Relaxed structures from a DFT study of Be on In's site at the P core of the 90° Shockley partial in InP (F-43m)

They can include metastable forms and reference structures, such as a clean host or a free molecule. Learned potentials proposed many of the starting structures, and made any amorphous part.

The defect in the dipole's cell (BeIn287P288, net moment 1 μB), relaxed in r2SCAN:
576
Lattice="20.4103 -20.5032 0.021 22.9027 20.5032 -0.0398 0 0 16.707" pbc="T T T"
P 11.418 -10.676 0.021
In 8.952 -6.378 0.016
P 30.777 -3.879 0
P 37.686 -3.929 -0.008
P 8.855 -3.819 0.015
In 3.964 -2.984 0.004
In 18.933 -2.989 -0.001
P 19.351 -0.451 -0.006
In 8.181 0.425 0.043
P 36.88 2.933 -0.01
P 22.067 2.99 -0.009
In 17.373 3.909 -0.006
In 24.488 3.862 -0.013
P 31.883 6.345 0.035
P 17.432 6.449 0.004
P 24.596 6.418 -0.006
In 34.306 7.241 -0.009
In 19.826 7.286 -0.004
In 27.019 7.256 -0.001
P 19.834 9.836 0.003
P 27.052 9.82 -0.006
In 15.02 10.644 0.025
In 22.23 10.693 -0.01
In 29.471 10.675 0.006
P 14.954 13.188 0.049
P 29.44 13.241 -0.015
P 22.175 13.251 -0.016
In 17.347 14.025 -0.022
In 24.581 14.1 -0.022
In 19.631 17.489 -0.035
P 3.55 -0.441 0.055
In 31.865 3.761 0.105
In 14.55 0.611 0.188
In 33.175 -3.105 0.276
P 33.929 -0.627 0.895
In 12.032 0.613 1.483
P 36.002 -0.633 1.737
P 12.751 -3.724 1.935
In 12.676 -6.308 2.033
P 30.048 -0.512 2.002
In 25.389 0.438 1.989
In 40.851 0.446 2.034
P 11.421 3.054 2.016
In 6.754 3.905 2.033
In 13.778 3.976 2.047
In 9.063 7.297 2.03
In 23.222 17.507 2.046
P 22.851 20.056 2.041
P 17.627 -17.508 2.086
In 20.037 -16.647 2.092
P 19.916 -14.094 2.091
P 27.084 -14.057 2.069
In 15.032 -13.27 2.097
In 22.322 -13.237 2.089
P 15.041 -10.689 2.093
P 22.29 -10.682 2.087
P 29.448 -10.671 2.076
In 31.857 -9.877 2.078
In 10.216 -9.774 2.115
In 17.47 -9.825 2.093
In 24.693 -9.819 2.086
P 17.53 -7.257 2.097
P 24.732 -7.265 2.085
P 31.823 -7.344 2.058
P 10.234 -7.185 2.102
In 19.964 -6.408 2.086
In 27.137 -6.427 2.076
P 27.228 -3.867 2.077
P 5.222 -3.822 2.104
P 20.104 -3.846 2.096
In 29.63 -3.06 2.086
In 36.506 -3.147 2.097
In 22.533 -2.975 2.078
In 7.644 -2.926 2.139
In 15.277 -2.935 2.063
P 15.877 -0.436 2.122
P 22.943 -0.431 2.057
In 4.781 0.435 2.129
In 18.264 0.438 2.104
P 4.395 2.978 2.071
P 18.497 2.991 2.085
P 25.707 2.987 2.062
In 35.542 3.713 2.077
In 28.168 3.806 2.067
In 20.896 3.858 2.084
P 35.51 6.313 2.067
P 20.998 6.414 2.087
P 28.244 6.378 2.079
P 13.824 6.508 2.071
In 30.677 7.226 2.128
In 16.235 7.28 2.091
In 23.401 7.279 2.085
P 16.23 9.822 2.109
P 23.431 9.838 2.083
P 30.706 9.811 2.094
In 18.622 10.67 2.089
In 25.843 10.69 2.082
P 18.558 13.221 2.081
P 25.806 13.254 2.072
In 20.948 14.084 2.07
In 28.223 14.118 2.076
P 20.835 16.642 2.055
In 34.207 -6.546 2.21
P 33.033 2.875 2.247
P 7.241 -0.384 2.252
P 34.161 -4.005 2.404
In 32.349 0.402 2.645
P 12.317 -0.423 3.874
In 28.833 0.412 4.039
In 37.082 0.422 3.985
In 11.635 -2.898 4.092
P 26.443 -0.444 4.131
P 39.568 -0.438 4.053
P 14.912 3.002 4.123
P 36.851 2.967 4.146
P 7.881 3.108 4.143
In 39.29 3.836 4.128
In 10.267 3.961 4.117
P 10.254 6.494 4.122
P 24.436 16.645 4.14
In 19.632 17.524 4.131
P 21.231 -17.52 4.18
In 23.628 -16.654 4.181
P 16.279 -14.106 4.179
P 23.508 -14.103 4.179
In 18.7 -13.247 4.178
In 25.902 -13.243 4.174
P 11.424 -10.685 4.194
P 18.681 -10.686 4.178
P 25.856 -10.695 4.176
In 28.255 -9.866 4.171
In 13.839 -9.773 4.173
In 21.097 -9.831 4.177
P 21.149 -7.272 4.176
P 28.251 -7.327 4.177
P 13.87 -7.186 4.153
In 30.667 -6.596 4.19
In 16.325 -6.369 4.183
In 23.559 -6.406 4.174
In 9.029 -6.253 4.193
P 30.64 -4.073 4.171
P 37.699 -3.903 4.201
P 16.434 -3.801 4.191
P 23.691 -3.849 4.169
P 9.063 -3.643 4.197
In 3.937 -2.997 4.182
In 18.907 -2.971 4.18
In 26.1 -2.993 4.165
P 3.548 -0.451 4.175
P 19.348 -0.434 4.228
In 1.138 0.434 4.15
In 14.712 0.434 4.203
In 21.788 0.435 4.174
P 29.358 2.935 4.184
P 22.082 2.986 4.165
In 17.307 3.849 4.164
In 24.505 3.851 4.155
P 31.881 6.344 4.241
P 17.396 6.405 4.181
P 24.613 6.415 4.164
In 34.311 7.229 4.163
In 12.648 7.315 4.17
In 19.794 7.259 4.172
In 27.036 7.266 4.166
P 12.629 9.849 4.175
P 19.815 9.814 4.176
P 27.078 9.839 4.164
In 15.04 10.625 4.212
In 22.212 10.678 4.17
In 29.5 10.72 4.174
P 22.156 13.236 4.162
P 29.507 13.305 4.157
In 17.376 14.043 4.187
In 24.562 14.087 4.156
In 31.851 3.761 4.331
P 15.007 13.161 4.263
In 8.35 0.597 4.372
In 32.927 -3.133 4.486
P 32.252 -0.641 5.127
In 10.867 0.606 5.675
P 30.175 -0.645 5.953
P 36.125 -0.503 6.133
In 40.819 0.431 6.145
P 11.428 3.055 6.182
In 20.887 3.845 6.248
In 13.814 3.898 6.227
In 9.066 7.294 6.225
P 25.798 13.238 6.24
In 28.213 14.096 6.238
P 20.83 16.652 6.224
In 23.218 17.518 6.226
P 22.854 20.07 6.192
P 17.603 -17.518 6.26
In 20.021 -16.66 6.266
P 19.905 -14.103 6.27
P 27.084 -14.061 6.275
In 15.074 -13.225 6.268
In 22.314 -13.247 6.27
P 15.058 -10.657 6.258
P 22.282 -10.69 6.269
P 29.449 -10.67 6.265
In 31.852 -9.856 6.3
In 10.218 -9.778 6.281
In 17.487 -9.814 6.266
In 24.684 -9.827 6.264
P 17.543 -7.253 6.26
P 24.718 -7.275 6.267
P 31.822 -7.321 6.339
P 10.234 -7.188 6.278
In 27.126 -6.454 6.279
In 19.974 -6.406 6.27
In 12.675 -6.31 6.264
P 27.195 -3.899 6.266
P 5.204 -3.85 6.261
P 20.111 -3.848 6.259
P 12.742 -3.721 6.27
In 29.594 -3.146 6.258
In 36.5 -3.053 6.274
In 22.54 -2.983 6.264
In 7.617 -2.939 6.263
In 15.249 -2.916 6.3
P 7.019 -0.441 6.317
P 22.946 -0.44 6.263
In 4.639 0.435 6.289
In 18.121 0.439 6.305
In 25.36 0.451 6.25
P 4.387 2.986 6.255
P 18.477 2.983 6.254
P 25.688 2.997 6.255
In 28.134 3.834 6.252
In 35.638 3.838 6.278
In 6.758 3.898 6.26
P 20.993 6.404 6.256
P 28.234 6.399 6.265
P 35.559 6.4 6.254
P 13.818 6.45 6.254
In 16.22 7.264 6.274
In 23.399 7.266 6.25
In 30.664 7.254 6.307
P 16.226 9.81 6.304
P 23.428 9.827 6.253
P 30.701 9.83 6.269
In 18.62 10.656 6.268
In 25.841 10.675 6.25
P 18.566 13.206 6.276
In 20.949 14.091 6.251
In 34.218 -6.534 6.377
P 15.652 -0.374 6.415
P 33.22 2.934 6.43
P 34.187 -3.987 6.486
In 33.842 0.454 6.822
P 10.573 -0.444 8.052
In 29.141 0.396 8.214
In 37.361 0.4 8.167
P 13.898 -7.233 8.329
P 16.483 -3.841 8.347
In 11.275 -2.921 8.264
P 19.351 -0.451 8.346
P 39.75 -0.456 8.279
P 26.642 -0.44 8.265
In 1.117 0.429 8.35
In 21.762 0.441 8.331
P 29.394 2.947 8.319
P 36.881 2.934 8.346
P 7.934 2.992 8.327
P 22.066 2.99 8.342
P 14.985 3.121 8.337
In 10.29 3.918 8.282
In 17.372 3.908 8.346
In 24.487 3.862 8.34
In 39.294 3.852 8.324
P 24.596 6.418 8.346
P 10.252 6.458 8.308
In 34.306 7.242 8.346
In 12.64 7.304 8.346
In 19.825 7.286 8.348
P 27.052 9.82 8.346
In 22.23 10.692 8.343
P 29.439 13.241 8.337
P 22.176 13.251 8.336
In 24.581 14.1 8.33
P 24.456 16.659 8.313
In 19.632 17.489 8.321
P 21.224 -17.521 8.355
In 23.619 -16.652 8.361
P 16.285 -14.091 8.362
P 23.515 -14.095 8.358
In 18.706 -13.235 8.362
In 25.898 -13.193 8.35
P 11.419 -10.675 8.375
P 18.684 -10.673 8.36
P 25.878 -10.649 8.353
In 13.845 -9.806 8.353
In 21.103 -9.819 8.36
In 28.284 -9.806 8.357
P 21.167 -7.258 8.364
P 28.311 -7.259 8.369
In 8.952 -6.378 8.368
In 16.341 -6.398 8.351
In 23.591 -6.402 8.377
P 30.78 -3.882 8.382
P 37.687 -3.929 8.352
P 8.855 -3.819 8.368
P 23.708 -3.839 8.355
In 3.964 -2.984 8.357
In 18.933 -2.989 8.352
In 26.124 -2.974 8.361
P 3.55 -0.441 8.41
In 8.182 0.426 8.398
P 31.883 6.348 8.392
P 17.432 6.449 8.357
In 27.019 7.256 8.353
P 12.616 9.846 8.381
P 19.834 9.836 8.356
In 15.02 10.646 8.393
In 29.471 10.676 8.359
In 17.346 14.024 8.365
In 30.726 -6.457 8.487
In 14.55 0.611 8.538
In 31.866 3.764 8.469
P 14.953 13.189 8.478
In 33.177 -3.101 8.647
P 33.933 -0.623 9.252
In 12.03 0.611 9.841
P 36.007 -0.634 10.091
P 12.75 -3.725 10.288
In 25.387 0.439 10.346
P 17.631 -17.506 10.441
In 20.04 -16.644 10.447
P 19.921 -14.09 10.446
P 27.088 -14.05 10.424
In 22.328 -13.231 10.446
P 15.04 -10.689 10.447
P 22.302 -10.676 10.445
P 29.451 -10.662 10.439
In 17.469 -9.825 10.449
In 19.959 -6.407 10.447
In 12.674 -6.309 10.386
P 27.246 -3.877 10.44
In 22.531 -2.973 10.436
In 15.275 -2.937 10.414
P 30.06 -0.563 10.376
P 22.94 -0.429 10.411
In 40.854 0.447 10.39
P 4.397 2.982 10.425
P 18.497 2.99 10.435
P 25.705 2.988 10.416
P 11.421 3.052 10.371
In 35.54 3.711 10.433
In 28.165 3.809 10.428
In 6.756 3.911 10.388
In 20.896 3.858 10.435
In 13.781 3.967 10.406
P 35.509 6.311 10.421
P 20.999 6.414 10.438
P 28.242 6.38 10.435
P 13.833 6.494 10.439
In 9.066 7.311 10.389
In 16.24 7.278 10.448
In 23.402 7.279 10.437
P 23.432 9.839 10.434
P 30.705 9.813 10.448
In 18.626 10.666 10.446
In 25.844 10.691 10.434
P 18.574 13.217 10.447
P 25.808 13.255 10.423
In 20.959 14.085 10.427
In 28.225 14.119 10.428
P 20.839 16.643 10.409
In 23.225 17.51 10.401
P 22.854 20.059 10.397
In 15.031 -13.271 10.451
In 10.215 -9.775 10.468
In 24.705 -9.808 10.452
In 31.83 -9.775 10.484
P 17.526 -7.256 10.453
P 24.784 -7.257 10.46
P 10.232 -7.185 10.455
In 27.216 -6.443 10.519
P 5.222 -3.822 10.457
P 20.101 -3.844 10.451
In 36.503 -3.15 10.457
In 29.673 -3.135 10.533
In 7.644 -2.926 10.493
P 15.875 -0.439 10.472
In 4.782 0.438 10.483
In 18.262 0.437 10.455
In 30.675 7.228 10.484
P 16.236 9.818 10.469
In 34.108 -6.554 10.613
P 7.241 -0.383 10.606
P 33.033 2.864 10.604
P 31.688 -7.252 10.704
P 34.163 -4.008 10.765
In 32.349 0.386 11.012
P 12.319 -0.427 12.23
In 37.081 0.42 12.338
In 11.634 -2.9 12.446
P 39.569 -0.437 12.407
In 28.834 0.399 12.386
P 21.24 -17.51 12.533
In 23.637 -16.638 12.535
P 16.28 -14.106 12.532
P 23.53 -14.084 12.533
In 18.701 -13.245 12.532
In 25.925 -13.204 12.527
P 11.422 -10.687 12.548
P 18.684 -10.685 12.531
P 25.909 -10.652 12.529
In 13.836 -9.775 12.526
In 21.1 -9.828 12.53
In 28.303 -9.753 12.525
P 21.156 -7.27 12.529
P 13.865 -7.188 12.506
P 28.553 -7.226 12.533
Be 30.658 -6.545 12.544
In 16.318 -6.369 12.537
In 23.57 -6.409 12.527
In 9.028 -6.253 12.547
P 30.653 -4.339 12.536
P 16.431 -3.801 12.545
P 23.691 -3.85 12.521
In 3.939 -2.995 12.536
In 18.902 -2.969 12.532
In 26.104 -2.999 12.516
P 3.55 -0.449 12.528
P 26.44 -0.446 12.483
In 1.142 0.441 12.504
In 21.784 0.437 12.526
P 29.356 2.926 12.537
P 14.918 2.99 12.477
P 22.08 2.989 12.518
P 36.852 2.966 12.5
P 7.883 3.109 12.497
In 17.31 3.846 12.518
In 39.29 3.836 12.482
In 24.502 3.853 12.508
In 10.267 3.963 12.471
P 17.403 6.4 12.534
P 24.612 6.417 12.518
P 10.256 6.495 12.475
In 34.309 7.226 12.516
In 12.647 7.324 12.524
In 19.799 7.256 12.526
In 27.034 7.271 12.519
P 19.822 9.81 12.53
P 27.077 9.842 12.517
P 12.629 9.85 12.529
In 22.217 10.678 12.523
In 29.5 10.722 12.527
P 22.168 13.236 12.516
P 29.506 13.306 12.511
In 17.369 14.041 12.539
In 24.57 14.089 12.509
P 24.439 16.646 12.494
In 19.635 17.525 12.485
P 37.705 -3.905 12.554
P 9.063 -3.643 12.55
P 19.344 -0.433 12.581
In 14.715 0.425 12.558
P 31.879 6.34 12.595
In 15.034 10.631 12.564
P 15.006 13.164 12.615
In 8.351 0.598 12.725
In 31.847 3.757 12.682
In 32.864 -3.213 12.839
P 32.24 -0.696 13.472
In 10.867 0.604 14.029
P 30.16 -0.698 14.285
P 31.701 -7.225 14.405
In 27.201 -6.473 14.544
In 29.611 -3.22 14.533
P 36.123 -0.508 14.484
In 40.82 0.432 14.498
P 11.43 3.052 14.534
P 22.856 20.073 14.543
P 17.606 -17.517 14.613
In 20.023 -16.657 14.618
P 19.91 -14.1 14.622
P 27.089 -14.054 14.627
In 15.071 -13.229 14.621
In 22.32 -13.242 14.62
P 15.056 -10.66 14.61
P 22.292 -10.685 14.619
P 29.455 -10.661 14.609
In 10.217 -9.778 14.634
In 17.484 -9.815 14.617
In 24.695 -9.818 14.605
In 31.827 -9.753 14.601
P 17.538 -7.254 14.611
P 24.768 -7.269 14.6
P 10.232 -7.188 14.632
In 19.967 -6.406 14.615
In 12.673 -6.31 14.618
P 27.195 -3.912 14.612
P 5.204 -3.849 14.615
P 20.107 -3.848 14.61
P 12.741 -3.722 14.625
In 36.493 -3.059 14.62
In 22.536 -2.981 14.61
In 7.617 -2.939 14.617
P 22.941 -0.438 14.614
In 4.64 0.438 14.642
In 25.355 0.453 14.598
P 4.389 2.99 14.608
P 18.478 2.982 14.61
P 25.685 2.999 14.607
In 20.888 3.844 14.604
In 28.13 3.838 14.598
In 35.632 3.828 14.629
In 6.759 3.905 14.612
In 13.818 3.887 14.577
P 13.827 6.436 14.593
P 20.995 6.404 14.613
P 28.232 6.402 14.615
P 35.556 6.393 14.606
In 9.069 7.308 14.573
In 16.224 7.262 14.624
In 23.4 7.266 14.605
P 16.232 9.806 14.65
P 23.43 9.827 14.609
P 30.7 9.83 14.623
In 18.624 10.653 14.618
In 25.842 10.677 14.605
P 18.581 13.203 14.616
P 25.8 13.239 14.596
In 20.959 14.093 14.601
In 28.215 14.097 14.593
P 20.834 16.653 14.577
In 23.221 17.521 14.578
In 34.121 -6.547 14.682
In 15.248 -2.918 14.656
P 7.019 -0.44 14.669
In 18.121 0.438 14.661
In 30.663 7.254 14.659
P 34.187 -3.997 14.833
P 15.653 -0.376 14.772
P 33.214 2.915 14.776
In 33.828 0.427 15.157
P 10.571 -0.444 16.405
In 29.134 0.396 16.523
In 37.355 0.398 16.518
In 30.725 -6.455 16.624
In 11.275 -2.92 16.619
P 39.746 -0.456 16.63
P 26.637 -0.441 16.612
In 10.29 3.918 16.633
P 21.224 -17.521 16.708
In 23.618 -16.652 16.714
P 16.284 -14.092 16.713
P 23.515 -14.096 16.71
In 18.705 -13.236 16.712
In 25.898 -13.193 16.7
P 18.683 -10.674 16.71
P 25.878 -10.649 16.702
In 13.845 -9.806 16.706
In 21.102 -9.819 16.706
In 28.284 -9.807 16.693
P 21.165 -7.259 16.702
P 28.31 -7.26 16.699
P 13.898 -7.233 16.683
In 16.341 -6.399 16.705
In 23.589 -6.403 16.687
P 16.483 -3.841 16.703
P 23.702 -3.84 16.7
In 26.116 -2.973 16.688
In 1.117 0.429 16.703
In 21.762 0.441 16.685
P 29.392 2.947 16.659
P 7.934 2.992 16.677
P 14.987 3.121 16.692
In 39.293 3.851 16.675
P 10.252 6.458 16.654
In 12.641 7.304 16.665
P 12.617 9.845 16.654
P 24.456 16.659 16.666
